Relaxed point defects in Cd2Sn3O8 (P4332)

Each is one defect in a periodic cell, named by the atoms that it adds and removes. Nearby atoms may have rearranged, and its site needn't be the most stable one. Unless it was free, the lattice is the bulk crystal's, which may come from another functional.

One O vacancy (Cd16O63Sn24, charge +2), loosely relaxed in r2SCAN:
103
Lattice="9.0691 9.0691 0 9.0691 0 -9.0691 0 9.0691 -9.0691" pbc="T T T"
Cd 11.854 11.693 -16.388
Cd 15.833 15.842 -15.882
O 14.486 14.497 -14.861
Sn 7.743 10.144 -14.76
Sn 14.74 12.503 -14.708
Sn 12.43 14.768 -14.693
O 12.58 12.627 -14.565
O 7.867 8.138 -14.524
Cd 9.073 13.576 -13.57
O 8.312 10.078 -12.745
O 12.158 10.392 -12.745
O 14.432 12.277 -12.681
O 12.244 14.496 -12.702
Sn 8.002 7.86 -12.519
Sn 12.446 12.461 -12.442
O 8.107 5.887 -12.276
O 10.048 8.137 -12.297
O 5.986 8.216 -12.27
O 10.309 12.214 -12.272
Sn 10.312 10.096 -12.121
Cd 6.859 11.337 -11.371
Cd 15.858 11.339 -11.356
Cd 11.389 6.702 -11.31
Cd 11.327 15.901 -11.326
O 8.126 3.647 -10.378
O 7.826 7.789 -10.392
O 12.23 12.568 -10.438
Sn 5.673 7.962 -10.276
O 8.165 12.723 -10.346
Sn 10.158 3.377 -10.205
Sn 7.89 5.635 -10.221
Sn 14.714 7.944 -10.249
O 10.058 10.441 -10.187
Sn 7.932 14.733 -10.206
O 5.9 5.909 -10.127
Sn 10.196 12.477 -10.089
O 10.032 5.51 -10.048
O 3.682 7.793 -10.017
O 12.713 7.783 -9.99
O 5.906 9.998 -9.973
O 14.876 9.986 -9.983
O 10.067 14.602 -10.029
Cd 0.008 9.068 -9.068
Cd 13.618 13.614 -9.11
Cd 8.996 8.983 -8.931
O 10.225 3.604 -8.185
O 8.148 5.85 -8.179
O 8.177 14.918 -8.155
O 1.407 7.736 -8.085
O 10.447 7.685 -8.063
O 5.572 8.078 -8.129
O 14.578 8.088 -8.092
O 10.343 12.734 -8.113
Sn 3.415 7.915 -7.968
Sn 5.71 10.219 -7.975
Sn 14.678 10.24 -8.01
Sn 10.132 5.663 -7.896
Sn 12.433 7.946 -7.944
Sn 10.169 14.776 -7.87
O 3.263 5.797 -7.792
O 12.294 5.775 -7.783
O 3.682 9.89 -7.821
O 12.657 9.947 -7.812
O 7.69 0.96 -7.674
O 5.51 3.158 -7.72
O 7.728 10.151 -7.674
O 5.28 12.198 -7.685
Cd 6.798 6.804 -6.784
Cd 11.332 11.327 -6.8
O 10.39 5.48 -5.908
O 1.368 5.577 -5.877
O 3.594 7.676 -5.92
O 12.606 7.679 -5.901
O 5.719 1.258 -5.826
O 5.467 5.418 -5.809
O 5.815 10.365 -5.825
Sn 5.677 3.436 -5.679
Sn 7.959 10.23 -5.671
Sn 3.415 5.691 -5.63
O 7.707 3.096 -5.503
O 3.553 3.543 -5.51
O 7.659 12.272 -5.51
O 7.777 8.181 -5.439
O 9.953 10.382 -5.432
Cd 4.565 9.04 -4.562
Cd 9.092 13.577 -4.568
Cd 13.513 9.027 -4.501
O 5.447 3.197 -3.636
O 3.309 5.419 -3.634
O 3.153 1.346 -3.508
O 8.081 10.056 -3.545
Sn 3.447 3.379 -3.353
Sn 7.941 7.903 -3.448
Sn 10.224 10.174 -3.393
O 1.296 3.256 -3.254
O 9.982 8.18 -3.267
O 8.108 5.907 -3.182
O 5.897 8.085 -3.17
O 0.966 1.382 -1.351
O 3.159 3.552 -1.346
O 7.792 7.799 -1.296
O 5.938 5.91 -1.009
Cd 4.569 4.606 -0.072

One Cd vacancy (Cd15O64Sn24, charge -1, atomic moments summing to 0.8 μB), loosely relaxed in r2SCAN:
103
Lattice="9.0691 9.0691 0 9.0691 0 -9.0691 0 9.0691 -9.0691" pbc="T T T"
Cd 11.314 11.309 -15.899
Cd 15.917 15.872 -15.917
O 14.524 14.503 -14.902
Sn 7.975 10.195 -14.801
Sn 14.768 12.505 -14.736
Sn 12.474 14.768 -14.705
O 12.618 12.618 -14.591
O 7.768 8.156 -14.495
O 9.962 10.361 -14.506
Cd 13.597 9.072 -13.597
Cd 13.601 18.133 -13.603
O 14.501 12.309 -12.687
O 12.309 14.523 -12.708
O 8.082 10.053 -12.629
O 12.221 10.429 -12.622
Sn 7.932 7.914 -12.502
Sn 10.226 10.181 -12.469
Sn 12.505 12.474 -12.441
O 8.092 5.92 -12.254
O 9.979 8.183 -12.307
O 10.356 12.324 -12.322
O 5.888 8.087 -12.221
Cd 11.349 6.807 -11.333
Cd 6.809 11.347 -11.335
Cd 15.868 11.297 -11.297
Cd 11.297 15.915 -11.338
O 8.157 3.642 -10.37
O 7.788 7.787 -10.353
O 10.039 10.456 -10.424
O 12.251 12.619 -10.449
O 8.164 12.734 -10.374
Sn 10.193 3.34 -10.162
Sn 7.916 5.637 -10.209
Sn 5.639 7.93 -10.226
Sn 14.744 7.943 -10.225
Sn 10.202 12.455 -10.177
Sn 7.917 14.743 -10.197
O 10.055 5.511 -10.059
O 5.921 5.885 -10.053
O 10.066 14.59 -10.054
O 3.647 7.769 -9.985
O 12.735 7.769 -9.976
O 5.835 9.979 -9.956
O 14.787 10 -9.968
Cd 9.073 9.074 -9.065
Cd 4.543 13.598 -9.067
Cd 13.605 13.6 -9.075
O 10.365 3.636 -8.177
O 8.185 5.837 -8.161
O 10.38 12.695 -8.184
O 1.366 7.688 -8.05
O 10.457 7.717 -8.101
O 5.512 8.081 -8.087
O 14.591 8.089 -8.075
O 8.174 14.785 -8.143
Sn 5.67 10.225 -7.958
Sn 14.74 10.238 -7.967
Sn 10.182 5.672 -7.913
Sn 3.339 7.974 -7.947
Sn 12.455 7.964 -7.939
Sn 10.175 14.743 -7.904
O 3.281 5.804 -7.773
O 12.325 5.819 -7.785
O 3.635 9.96 -7.781
O 12.692 9.958 -7.764
O 7.688 1.009 -7.709
O 5.505 3.167 -7.702
O 7.716 10.039 -7.682
O 5.512 12.22 -7.711
Cd 6.805 6.809 -6.792
Cd 11.342 11.343 -6.797
O 1.368 5.504 -5.905
O 10.429 5.517 -5.918
O 3.56 7.698 -5.893
O 12.619 7.692 -5.89
O 5.805 1.294 -5.794
O 5.464 5.426 -5.803
O 5.817 10.357 -5.814
Sn 5.703 3.427 -5.655
Sn 7.962 10.202 -5.683
Sn 3.415 5.702 -5.642
O 7.699 3.178 -5.513
O 3.558 3.556 -5.51
O 7.691 12.25 -5.516
O 7.765 8.164 -5.403
O 9.957 10.375 -5.446
Cd 9.073 4.542 -4.54
Cd 9.068 13.603 -4.537
O 3.166 1.363 -3.559
O 5.425 3.26 -3.607
O 3.263 5.459 -3.643
O 8.09 10.065 -3.544
Sn 3.428 3.411 -3.367
Sn 7.941 7.914 -3.395
O 9.996 8.169 -3.354
Sn 10.236 10.167 -3.399
O 1.295 3.271 -3.261
O 8.103 5.907 -3.192
O 5.879 8.104 -3.163
O 1.036 1.349 -1.366
O 3.178 3.552 -1.369
O 7.767 7.766 -1.302
O 5.907 5.878 -0.97

One Sn vacancy (Cd16O64Sn23, charge -4), loosely relaxed in r2SCAN:
103
Lattice="9.0691 9.0691 0 9.0691 0 -9.0691 0 9.0691 -9.0691" pbc="T T T"
Cd 18.112 18.111 -18.118
Cd 11.359 11.308 -15.842
Cd 15.812 15.913 -15.838
O 14.51 14.485 -14.917
Sn 14.743 12.48 -14.804
Sn 7.981 10.238 -14.735
Sn 12.467 14.73 -14.7
O 12.603 12.637 -14.615
O 7.739 8.198 -14.498
O 9.959 10.352 -14.511
Cd 9.163 13.57 -13.516
O 12.276 10.398 -12.754
O 14.513 12.33 -12.84
O 12.33 14.512 -12.688
O 8.089 10.048 -12.607
Sn 7.984 7.893 -12.527
O 10.007 8.155 -12.512
Sn 10.288 10.221 -12.393
O 10.461 12.288 -12.404
Sn 12.507 12.433 -12.353
O 8.126 5.88 -12.293
O 5.908 8.05 -12.266
Cd 6.884 11.339 -11.35
Cd 11.326 6.922 -11.345
Cd 15.676 11.467 -11.301
Cd 11.223 15.765 -11.289
O 13.141 12.227 -10.518
O 8.161 3.642 -10.359
O 7.822 7.775 -10.388
O 10.324 10.174 -10.444
Sn 5.649 7.898 -10.272
Sn 10.207 3.366 -10.181
Sn 7.942 5.644 -10.235
Sn 14.72 8.011 -10.224
Sn 7.889 14.636 -10.152
O 10.085 5.522 -10.076
O 5.956 5.887 -10.04
O 3.648 7.72 -10.026
O 12.711 7.869 -9.975
O 5.807 9.925 -9.998
O 9.941 14.641 -9.989
O 15.004 9.991 -9.894
O 7.223 12.809 -9.947
Cd 4.746 13.545 -9.212
Cd 9.115 9.205 -9.117
Cd 13.544 13.63 -9.069
O 10.36 3.608 -8.183
O 8.21 5.81 -8.175
O 1.382 7.725 -8.089
O 10.442 7.712 -8.074
O 5.512 8.038 -8.118
O 14.565 8.14 -8.052
O 8.116 15.07 -8.126
Sn 3.36 7.928 -7.978
Sn 5.668 10.183 -8.002
Sn 10.214 5.665 -7.924
Sn 12.437 7.964 -7.931
Sn 14.735 10.269 -7.925
Sn 10.099 14.694 -7.922
O 3.235 5.794 -7.784
O 12.355 5.801 -7.82
O 3.612 9.925 -7.831
O 7.724 1.023 -7.663
O 5.53 3.191 -7.664
O 7.692 9.93 -7.687
O 12.706 9.955 -7.677
O 5.392 12.151 -7.715
O 9.955 12.758 -7.71
Cd 11.282 11.383 -6.994
Cd 6.825 6.793 -6.819
O 10.419 5.53 -5.922
O 1.342 5.793 -5.856
O 3.626 7.692 -5.942
O 12.632 7.662 -5.878
O 5.831 10.31 -5.868
O 5.825 1.301 -5.784
O 5.442 5.454 -5.795
Sn 7.965 10.19 -5.7
Sn 5.688 3.458 -5.637
Sn 3.369 5.723 -5.631
O 7.675 12.227 -5.568
O 7.69 3.217 -5.464
O 3.514 3.582 -5.523
O 9.963 10.331 -5.458
O 7.774 8.134 -5.398
Cd 9.109 13.593 -4.711
Cd 4.564 9.05 -4.565
Cd 13.589 9.072 -4.528
O 5.388 3.211 -3.629
O 3.248 5.473 -3.619
O 3.132 1.353 -3.548
O 8.053 10.076 -3.538
Sn 3.402 3.41 -3.391
Sn 7.933 7.893 -3.398
Sn 10.197 10.176 -3.414
O 1.26 3.264 -3.27
O 9.983 8.175 -3.266
O 8.073 5.883 -3.164
O 5.889 8.118 -3.158
O 0.984 1.37 -1.355
O 3.182 3.545 -1.389
O 7.796 7.819 -1.307
O 5.876 6.051 -0.992

One Sn vacancy (Cd16O64Sn23, charge -3, atomic moments summing to 0.8 μB), loosely relaxed in r2SCAN:
103
Lattice="9.0691 9.0691 0 9.0691 0 -9.0691 0 9.0691 -9.0691" pbc="T T T"
Cd 11.372 11.339 -15.849
Cd 15.866 15.933 -15.83
O 14.532 14.499 -14.936
Sn 14.759 12.494 -14.811
Sn 7.997 10.244 -14.733
Sn 12.491 14.738 -14.7
O 12.618 12.64 -14.595
O 7.8 8.199 -14.463
O 9.981 10.351 -14.511
Cd 9.172 13.59 -13.511
O 14.555 12.368 -12.842
O 12.294 10.4 -12.708
O 12.36 14.527 -12.686
O 8.119 10.082 -12.591
Sn 7.992 7.939 -12.48
Sn 10.304 10.267 -12.424
O 10.481 12.307 -12.385
Sn 12.546 12.456 -12.358
O 8.141 5.933 -12.253
O 10.028 8.218 -12.348
O 5.924 8.087 -12.243
Cd 11.382 6.859 -11.329
Cd 6.848 11.329 -11.346
Cd 15.676 11.47 -11.29
Cd 11.228 15.774 -11.314
O 13.146 12.221 -10.519
O 8.167 3.662 -10.37
O 10.242 10.269 -10.415
O 7.815 7.802 -10.349
Sn 5.631 7.906 -10.254
Sn 10.208 3.37 -10.174
Sn 7.948 5.66 -10.201
Sn 14.709 8.032 -10.234
Sn 7.844 14.64 -10.187
O 10.089 5.53 -10.061
O 9.905 14.641 -10.05
O 5.96 5.901 -10.028
O 3.629 7.723 -10.021
O 12.696 7.922 -9.976
O 5.785 9.928 -9.979
O 7.169 12.817 -9.955
O 15.023 9.999 -9.883
Cd 4.781 13.524 -9.229
Cd 18.108 9.046 -9.069
Cd 9.108 9.157 -9.064
Cd 13.568 13.616 -9.066
O 10.355 3.613 -8.178
O 8.222 5.826 -8.152
O 1.352 7.697 -8.094
O 10.462 7.722 -8.073
O 5.488 8.034 -8.094
O 14.587 8.13 -8.054
O 8.1 14.98 -8.135
Sn 3.333 7.923 -7.978
Sn 5.647 10.177 -7.984
O 10.118 12.67 -8.018
Sn 10.092 14.678 -8.007
Sn 10.227 5.668 -7.913
Sn 12.463 7.959 -7.923
Sn 14.752 10.262 -7.914
O 3.213 5.784 -7.817
O 12.364 5.807 -7.821
O 3.592 9.912 -7.805
O 7.74 1.005 -7.653
O 5.554 3.185 -7.661
O 7.679 9.945 -7.682
O 12.723 9.951 -7.678
O 5.362 12.141 -7.707
Cd 11.292 11.347 -6.919
Cd 6.815 6.787 -6.808
O 1.303 5.552 -5.954
O 10.442 5.53 -5.914
O 3.528 7.66 -5.933
O 12.64 7.67 -5.872
O 5.822 10.315 -5.851
O 5.846 1.294 -5.771
O 5.413 5.444 -5.817
Sn 3.34 5.675 -5.677
Sn 7.95 10.189 -5.692
Sn 5.705 3.453 -5.638
O 7.701 12.239 -5.627
O 7.707 3.22 -5.456
O 3.52 3.546 -5.537
O 9.952 10.339 -5.46
O 7.774 8.137 -5.406
Cd 4.525 9.026 -4.596
Cd 9.035 13.593 -4.593
Cd 4.525 0.005 -4.523
O 3.199 5.449 -3.668
O 3.123 1.347 -3.554
O 5.381 3.219 -3.634
O 8.051 10.087 -3.541
Sn 3.395 3.398 -3.395
Sn 7.916 7.899 -3.405
Sn 10.189 10.174 -3.406
O 1.255 3.254 -3.264
O 9.965 8.176 -3.266
O 8.034 5.886 -3.192
O 5.876 8.152 -3.169
O 3.18 3.564 -1.396
O 0.986 1.374 -1.349
O 7.785 7.808 -1.309
O 5.838 6.068 -1.035

One interstitial O atom (Cd16O65Sn24, charge -2), loosely relaxed in r2SCAN:
105
Lattice="9.0691 9.0691 0 9.0691 0 -9.0691 0 9.0691 -9.0691" pbc="T T T"
O 13.759 12.142 -16.421
Cd 11.553 11.354 -15.888
Cd 15.862 15.829 -15.819
O 14.505 14.479 -14.813
Sn 8.043 10.208 -14.748
Sn 14.656 12.457 -14.663
Sn 12.463 14.781 -14.612
O 7.863 8.143 -14.51
O 10.044 10.394 -14.503
O 12.502 12.678 -14.342
Cd 4.605 9.057 -13.513
Cd 9.088 13.574 -13.498
O 8.121 10.033 -12.611
O 14.523 12.308 -12.61
O 12.371 14.584 -12.596
Sn 7.989 7.878 -12.507
O 12.291 10.405 -12.506
Sn 10.287 10.179 -12.447
O 5.937 7.865 -12.305
O 10.035 8.179 -12.305
O 10.449 12.306 -12.294
Sn 12.535 12.497 -12.315
O 8.212 5.882 -12.247
Cd 11.23 15.928 -11.367
Cd 11.383 6.799 -11.308
Cd 6.782 11.329 -11.257
Cd 15.915 11.328 -11.286
O 8.341 12.836 -10.77
O 7.825 7.729 -10.369
O 10.06 10.447 -10.394
O 8.219 3.619 -10.329
Sn 5.633 7.761 -10.277
O 12.266 12.61 -10.333
Sn 7.998 5.616 -10.201
Sn 14.726 7.98 -10.22
O 5.652 9.732 -10.198
Sn 10.214 12.455 -10.162
Sn 7.89 14.707 -10.237
Sn 10.252 3.343 -10.147
O 5.994 5.746 -10.094
O 10.116 5.503 -10.019
O 3.653 7.513 -9.989
O 10.063 14.63 -10.01
O 12.729 7.82 -9.945
O 14.907 10.008 -9.905
O 6.257 12.12 -9.315
Cd 0.056 9.065 -9.051
Cd 9.053 9.054 -9.06
Cd 4.645 13.564 -9.061
Cd 4.577 4.551 -9.005
Sn 5.604 10.505 -8.292
O 5.527 8.011 -8.152
O 10.278 12.69 -8.161
O 8.153 14.898 -8.174
O 10.378 3.596 -8.145
O 8.219 5.81 -8.146
O 1.413 7.709 -8.06
O 10.458 7.71 -8.073
Sn 3.44 7.915 -7.972
O 14.612 8.08 -8.05
O 3.593 9.889 -8.006
Sn 10.212 5.644 -7.859
Sn 12.457 7.949 -7.892
Sn 14.771 10.208 -7.904
Sn 10.154 14.753 -7.897
O 7.614 10.031 -7.783
O 7.758 0.978 -7.673
O 5.547 3.136 -7.681
O 3.239 5.764 -7.749
O 12.343 5.824 -7.734
O 12.72 9.949 -7.736
Cd 6.798 6.831 -6.836
Cd 11.344 11.346 -6.827
O 1.34 5.517 -5.9
O 10.417 5.544 -5.851
O 3.57 7.683 -5.904
O 5.799 10.348 -5.852
O 5.873 1.263 -5.781
O 5.461 5.422 -5.827
O 12.641 7.707 -5.837
Sn 7.877 10.219 -5.797
Sn 5.731 3.429 -5.648
Sn 3.402 5.693 -5.635
O 7.607 12.281 -5.626
O 7.731 3.182 -5.501
O 3.552 3.556 -5.53
O 7.771 8.183 -5.455
O 9.881 10.422 -5.519
Cd 4.525 9.096 -4.574
Cd 9.026 13.541 -4.596
O 3.131 1.355 -3.632
O 5.425 3.224 -3.645
O 3.269 5.448 -3.641
O 8.063 10.107 -3.603
Sn 7.912 7.969 -3.457
Sn 10.197 10.221 -3.476
Sn 3.442 3.393 -3.379
O 1.282 3.262 -3.273
O 9.96 8.231 -3.337
O 8.086 5.997 -3.219
O 5.882 8.174 -3.148
O 0.978 1.361 -1.404
O 3.181 3.552 -1.396
O 7.813 7.832 -1.297
O 5.912 5.969 -1.027

One interstitial O atom (Cd16O65Sn24, charge -1, atomic moments summing to 0.9 μB), loosely relaxed in r2SCAN:
105
Lattice="9.0691 9.0691 0 9.0691 0 -9.0691 0 9.0691 -9.0691" pbc="T T T"
Cd 11.486 11.343 -15.889
Cd 15.87 15.853 -15.835
O 14.52 14.482 -14.837
Sn 8.017 10.21 -14.748
Sn 14.701 12.475 -14.674
Sn 12.474 14.773 -14.655
O 7.842 8.151 -14.504
O 10.014 10.396 -14.505
O 12.551 12.647 -14.429
Cd 4.583 9.057 -13.546
Cd 9.086 13.589 -13.55
O 8.098 10.046 -12.605
O 12.262 10.413 -12.553
O 14.513 12.3 -12.633
O 12.356 14.551 -12.646
Sn 7.97 7.889 -12.506
Sn 10.258 10.179 -12.455
Sn 12.517 12.483 -12.364
O 8.174 5.892 -12.251
O 5.918 7.927 -12.28
O 10.013 8.182 -12.306
O 10.407 12.318 -12.296
Cd 11.266 15.898 -11.366
Cd 11.368 6.804 -11.328
Cd 15.909 11.325 -11.3
Cd 6.755 11.341 -11.232
O 8.262 12.78 -10.616
O 7.808 7.745 -10.366
O 10.058 10.447 -10.404
O 12.262 12.613 -10.376
O 8.205 3.626 -10.341
Sn 5.633 7.809 -10.268
Sn 10.241 3.347 -10.162
Sn 7.975 5.621 -10.205
Sn 14.72 7.977 -10.232
Sn 10.215 12.447 -10.161
Sn 7.904 14.719 -10.222
O 5.971 5.791 -10.069
O 5.706 9.806 -10.12
O 10.105 5.503 -10.035
O 3.649 7.609 -9.993
O 12.726 7.802 -9.96
O 10.06 14.604 -10.029
O 14.899 10.006 -9.922
Cd 9.079 9.039 -9.075
Cd 0.038 9.068 -9.051
O 6.337 12.162 -9.088
Cd 4.594 13.617 -9.113
Cd 4.568 4.529 -9.027
O 10.383 3.601 -8.163
O 8.215 5.816 -8.154
Sn 5.639 10.37 -8.159
O 10.305 12.688 -8.163
O 8.165 14.906 -8.171
O 1.404 7.703 -8.079
O 10.463 7.705 -8.074
O 5.528 8.058 -8.13
O 14.608 8.082 -8.068
Sn 3.417 7.923 -7.962
Sn 10.208 5.648 -7.881
Sn 12.459 7.952 -7.908
O 3.604 9.901 -7.918
Sn 14.763 10.217 -7.92
Sn 10.164 14.743 -7.9
O 3.25 5.778 -7.764
O 12.344 5.82 -7.756
O 7.662 10.001 -7.754
O 7.744 0.975 -7.674
O 5.539 3.142 -7.684
O 12.715 9.949 -7.75
O 4.815 12.173 -7.449
Cd 6.8 6.818 -6.837
Cd 11.347 11.339 -6.819
O 1.352 5.512 -5.905
O 10.431 5.525 -5.879
O 3.571 7.683 -5.901
O 12.646 7.697 -5.858
O 5.809 10.356 -5.878
O 5.857 1.271 -5.788
O 5.462 5.424 -5.82
Sn 7.916 10.202 -5.767
Sn 5.724 3.43 -5.646
Sn 3.408 5.693 -5.636
O 7.64 12.264 -5.606
O 7.719 3.185 -5.505
O 3.559 3.552 -5.526
O 9.913 10.395 -5.497
O 7.767 8.167 -5.444
Cd 4.53 9.096 -4.574
Cd 9.044 13.559 -4.578
O 3.142 1.35 -3.608
O 5.426 3.228 -3.622
O 3.262 5.443 -3.642
O 8.072 10.086 -3.595
Sn 10.212 10.198 -3.452
Sn 3.433 3.391 -3.385
Sn 7.921 7.942 -3.45
O 1.283 3.253 -3.269
O 9.968 8.208 -3.312
O 8.103 5.963 -3.199
O 5.887 8.159 -3.158
O 0.98 1.36 -1.39
O 3.188 3.538 -1.396
O 7.806 7.823 -1.296
O 5.918 5.954 -1.034

One interstitial Cd atom (Cd17O64Sn24, charge +2), relaxed in r2SCAN:
105
Lattice="9.0691 9.0691 0 9.0691 0 -9.0691 0 9.0691 -9.0691" pbc="T T T"
Cd 15.819 15.852 -15.858
Cd 11.258 11.336 -15.826
O 14.458 14.474 -14.898
Sn 7.909 10.192 -14.748
Sn 14.706 12.486 -14.732
Sn 12.417 14.748 -14.7
O 12.566 12.599 -14.581
O 7.705 8.149 -14.481
O 9.906 10.322 -14.503
Cd 18.062 13.611 -13.62
Cd 13.554 9.061 -13.541
O 14.433 12.304 -12.696
O 12.279 14.501 -12.706
O 8.027 10.036 -12.603
O 12.168 10.413 -12.606
Sn 7.878 7.895 -12.494
Sn 10.175 10.162 -12.456
Sn 12.44 12.455 -12.433
O 9.913 8.169 -12.306
O 10.297 12.306 -12.312
O 8.025 5.899 -12.23
O 5.828 8.094 -12.193
Cd 11.266 15.824 -11.354
Cd 11.284 6.846 -11.319
Cd 6.785 11.348 -11.347
Cd 15.765 11.317 -11.339
O 8.087 3.614 -10.366
O 9.991 10.44 -10.416
O 12.19 12.612 -10.442
O 7.726 7.776 -10.326
O 8.103 12.704 -10.33
Sn 10.101 3.397 -10.178
Sn 7.852 5.617 -10.195
Sn 5.626 7.866 -10.21
Sn 14.662 7.925 -10.217
Cd 3.351 10.188 -10.2
Sn 10.149 12.432 -10.168
Sn 7.858 14.7 -10.195
O 10.011 5.499 -10.062
O 5.847 5.851 -10.022
O 12.67 7.775 -9.965
O 3.578 7.896 -10.005
O 5.642 9.997 -9.966
O 10.004 14.581 -10.045
O 14.856 9.965 -9.939
Cd 9.071 9.045 -9.064
Cd 13.542 13.537 -9.053
Cd 13.576 4.557 -9.045
Cd 18.044 9.045 -9.033
O 10.336 3.602 -8.196
O 8.134 5.798 -8.159
O 10.305 12.696 -8.176
O 8.127 14.896 -8.152
O 1.347 7.712 -8.106
O 10.403 7.687 -8.077
O 5.464 8.073 -8.078
O 14.544 8.073 -8.073
Sn 10.13 5.651 -7.895
Sn 3.329 7.915 -7.875
Sn 12.396 7.951 -7.924
O 3.537 9.961 -7.904
Sn 5.666 10.205 -7.917
Sn 14.688 10.218 -7.948
Sn 10.115 14.731 -7.904
O 3.213 5.814 -7.785
O 12.271 5.802 -7.781
O 12.648 9.942 -7.769
O 7.667 1 -7.676
O 5.46 3.142 -7.686
O 7.681 10.017 -7.699
O 5.431 12.187 -7.713
Cd 6.773 6.764 -6.774
Cd 11.292 11.33 -6.85
O 1.309 5.517 -5.907
O 10.377 5.48 -5.908
O 3.513 7.696 -5.86
O 12.554 7.675 -5.879
O 5.761 1.274 -5.801
O 5.382 5.412 -5.8
O 5.757 10.319 -5.816
Sn 5.649 3.416 -5.652
Sn 7.918 10.189 -5.696
Sn 3.345 5.692 -5.624
O 7.636 3.164 -5.474
O 3.479 3.534 -5.503
O 9.922 10.36 -5.463
O 7.633 12.223 -5.518
O 7.737 8.154 -5.414
Cd 13.57 9.031 -4.561
Cd 9.021 4.526 -4.523
O 5.344 3.213 -3.603
O 3.176 5.458 -3.621
O 8.041 10.058 -3.538
O 3.119 1.311 -3.422
Sn 3.361 3.443 -3.403
Sn 7.886 7.89 -3.418
Sn 10.14 10.172 -3.447
O 1.231 3.237 -3.243
O 8.051 5.903 -3.169
O 9.937 8.188 -3.225
O 5.853 8.082 -3.141
O 3.159 3.414 -1.355
O 1.055 1.349 -1.319
O 7.742 7.778 -1.277
O 5.861 5.877 -0.991

One interstitial Sn atom (Cd16O64Sn25, charge +4), relaxed in r2SCAN:
105
Lattice="9.0691 9.0691 0 9.0691 0 -9.0691 0 9.0691 -9.0691" pbc="T T T"
Cd 13.671 13.7 -18.07
Cd 18.055 18.099 -18.047
Cd 15.869 15.883 -15.857
Cd 11.258 11.408 -15.77
O 14.508 14.502 -14.915
Sn 7.948 10.216 -14.736
Sn 14.768 12.523 -14.722
Sn 12.47 14.773 -14.704
O 12.628 12.623 -14.582
O 7.73 8.178 -14.466
O 9.95 10.316 -14.5
Cd 13.663 18.079 -13.671
Cd 9.057 4.562 -13.602
Cd 13.62 9.117 -13.505
O 14.488 12.324 -12.7
O 12.365 14.532 -12.705
O 8.074 10.058 -12.589
O 12.214 10.449 -12.611
Sn 7.935 7.918 -12.489
Sn 10.226 10.193 -12.45
Sn 12.495 12.484 -12.429
O 9.957 8.198 -12.295
O 10.347 12.339 -12.31
O 8.078 5.918 -12.21
O 5.876 8.124 -12.187
Cd 6.884 11.427 -11.377
Cd 11.278 15.805 -11.396
Cd 11.321 6.9 -11.293
Cd 15.791 11.323 -11.342
O 8.138 3.609 -10.368
O 10.042 10.473 -10.416
O 12.239 12.645 -10.442
O 7.745 7.814 -10.311
O 8.157 12.74 -10.293
Sn 7.883 5.627 -10.188
Sn 5.663 7.871 -10.231
Sn 14.713 7.955 -10.213
Sn 3.401 10.215 -10.192
Sn 10.205 12.462 -10.163
Sn 7.92 14.74 -10.188
Sn 10.13 3.413 -10.147
O 10.069 5.494 -10.065
O 3.565 8.122 -10.086
O 5.863 5.878 -10.01
O 12.724 7.797 -9.959
O 5.495 10.112 -10.024
O 10.066 14.615 -10.029
O 14.9 9.99 -9.935
Cd 9.149 9.068 -9.082
Cd 13.571 13.537 -9.036
O 10.397 3.627 -8.193
O 8.173 5.821 -8.166
O 10.365 12.732 -8.169
O 1.402 7.744 -8.098
O 10.45 7.707 -8.082
O 5.467 8.15 -8.122
O 14.591 8.099 -8.067
O 3.508 10.053 -8.096
O 8.19 14.956 -8.148
Sn 10.174 5.684 -7.888
Sn 12.444 7.981 -7.924
Sn 14.735 10.245 -7.947
Sn 5.738 10.262 -7.925
Sn 10.167 14.753 -7.888
O 12.313 5.828 -7.784
O 3.276 5.876 -7.787
Sn 3.359 7.957 -7.844
O 12.7 9.967 -7.767
O 7.714 1.048 -7.667
O 5.51 3.171 -7.677
O 7.731 10.037 -7.727
O 5.488 12.22 -7.712
Cd 11.367 11.369 -6.871
Cd 6.816 6.806 -6.778
O 1.379 5.546 -5.888
O 10.432 5.483 -5.909
O 12.57 7.704 -5.875
O 3.581 7.756 -5.852
O 5.803 1.309 -5.794
O 5.426 5.45 -5.795
O 5.8 10.345 -5.844
Sn 5.706 3.449 -5.655
Sn 7.987 10.219 -5.71
Sn 3.402 5.736 -5.601
O 7.684 3.187 -5.45
O 3.527 3.55 -5.466
O 10.007 10.395 -5.46
O 7.699 12.241 -5.511
O 7.79 8.198 -5.418
Cd 9.068 4.555 -4.519
O 5.402 3.238 -3.596
O 3.222 5.483 -3.582
O 8.127 10.095 -3.523
Sn 10.209 10.174 -3.468
Sn 3.445 3.49 -3.386
Sn 7.934 7.918 -3.418
O 3.236 1.251 -3.217
O 1.335 3.215 -3.19
O 8.133 5.94 -3.158
O 9.994 8.218 -3.215
O 5.912 8.11 -3.139
O 3.296 3.241 -1.289
O 7.797 7.817 -1.278
O 1.308 1.315 -1.227
O 5.92 5.907 -1.01
